Relaxed structures: VMnGaC

One point defect at a time was put into VMnGaC: Mn vacancy; N interstitial. The perfect cell has 32 atoms. Its lattice was held, and the atoms relaxed.

VMnGaC (P-3m1), spin-polarized, relaxed in r2SCAN:
{"group": "P-3m1", "cell": {"a": 2.903, "c": 12.659}, "sites": [["C", "1a", 0, 0, 0], ["C", "1b", 0, 0, 0.5], ["Ga", "2d", "1/3", "2/3", 0.7475], ["Mn", "2d", "1/3", "2/3", 0.4162], ["V", "2d", "1/3", "2/3", 0.0876]]}

A neutral Mn vacancy in VMnGaC (P-3m1), 32-atom cell, spin-polarized, relaxed in r2SCAN:
{"group": "P3m1", "cell": {"a": 5.806, "c": 12.659}, "sites": [["C", "1c", "2/3", "1/3", 0], ["C", "1c", "2/3", "1/3", 0.4969], ["C", "3d", 0.1667, 0.3333, 0.0007], ["C", "3d", 0.1713, 0.3426, 0.5006], ["Ga", "1a", 0, 0, 0.7453], ["Ga", "1b", "1/3", "2/3", 0.2557], ["Ga", "3d", 0.3288, 0.1644, 0.2561], ["Ga", "3d", 0.5024, 0.0047, 0.7463], ["Mn", "1b", "1/3", "2/3", 0.5882], ["Mn", "3d", 0.0008, 0.5004, 0.4173], ["Mn", "3d", 0.3232, 0.1616, 0.5764], ["V", "1a", 0, 0, 0.0893], ["V", "1b", "1/3", "2/3", 0.9119], ["V", "3d", 0.3325, 0.1663, 0.9129], ["V", "3d", 0.5001, 0.0001, 0.0878]]}

A neutral Mn vacancy in VMnGaC (P-3m1), 32-atom cell, spin-polarized, relaxed in PBEsol:
{"group": "P3m1", "cell": {"a": 5.765, "c": 12.496}, "sites": [["C", "1a", 0, 0, 0], ["C", "1a", 0, 0, 0.4974], ["C", "3d", 0.0005, 0.5003, 0.0011], ["C", "3d", 0.502, 0.0041, 0.4977], ["Ga", "1b", "1/3", "2/3", 0.7418], ["Ga", "1c", "2/3", "1/3", 0.2596], ["Ga", "3d", 0.1695, 0.3391, 0.2611], ["Ga", "3d", 0.3319, 0.166, 0.7423], ["Mn", "1c", "2/3", "1/3", 0.5827], ["Mn", "3d", 0.1721, 0.3442, 0.5752], ["Mn", "3d", 0.3354, 0.1677, 0.4207], ["V", "1b", "1/3", "2/3", 0.0906], ["V", "1c", "2/3", "1/3", 0.9122], ["V", "3d", 0.1671, 0.3343, 0.9125], ["V", "3d", 0.3329, 0.1665, 0.0886]]}

A neutral N interstitial in VMnGaC (P-3m1), 32-atom cell, spin-polarized, relaxed in r2SCAN:
{"group": "P3m1", "cell": {"a": 5.806, "c": 12.659}, "sites": [["C", "1c", "2/3", "1/3", 0.5002], ["C", "1c", "2/3", "1/3", 0.9848], ["C", "3d", 0.1661, 0.3323, 0.9987], ["C", "3d", 0.167, 0.334, 0.5023], ["Ga", "1a", 0, 0, 0.7447], ["Ga", "1b", "1/3", "2/3", 0.2541], ["Ga", "3d", 0.0017, 0.5009, 0.7463], ["Ga", "3d", 0.3185, 0.1593, 0.2576], ["Mn", "1a", 0, 0, 0.4216], ["Mn", "1b", "1/3", "2/3", 0.5849], ["Mn", "3d", 0.0011, 0.5005, 0.419], ["Mn", "3d", 0.3352, 0.1676, 0.585], ["N", "1c", "2/3", "1/3", 0.1782], ["V", "1a", 0, 0, 0.0868], ["V", "1b", "1/3", "2/3", 0.9103], ["V", "3d", 0.3274, 0.1637, 0.9086], ["V", "3d", 0.5053, 0.0106, 0.0846]]}

A neutral N interstitial in VMnGaC (P-3m1), 32-atom cell, spin-polarized, relaxed in PBEsol:
{"group": "P3m1", "cell": {"a": 5.765, "c": 12.496}, "sites": [["C", "1c", "2/3", "1/3", 0.4992], ["C", "1c", "2/3", "1/3", 0.9848], ["C", "3d", 0.166, 0.332, 0.9983], ["C", "3d", 0.1671, 0.3341, 0.5025], ["Ga", "1a", 0, 0, 0.7408], ["Ga", "1b", "1/3", "2/3", 0.2593], ["Ga", "3d", 0.0014, 0.5007, 0.7427], ["Ga", "3d", 0.3199, 0.16, 0.263], ["Mn", "1a", 0, 0, 0.4236], ["Mn", "1b", "1/3", "2/3", 0.5833], ["Mn", "3d", 0.0028, 0.5014, 0.4212], ["Mn", "3d", 0.3357, 0.1678, 0.5828], ["N", "1c", "2/3", "1/3", 0.1784], ["V", "1a", 0, 0, 0.0873], ["V", "1b", "1/3", "2/3", 0.9095], ["V", "3d", 0.3268, 0.1634, 0.9075], ["V", "3d", 0.5059, 0.0118, 0.0841]]}
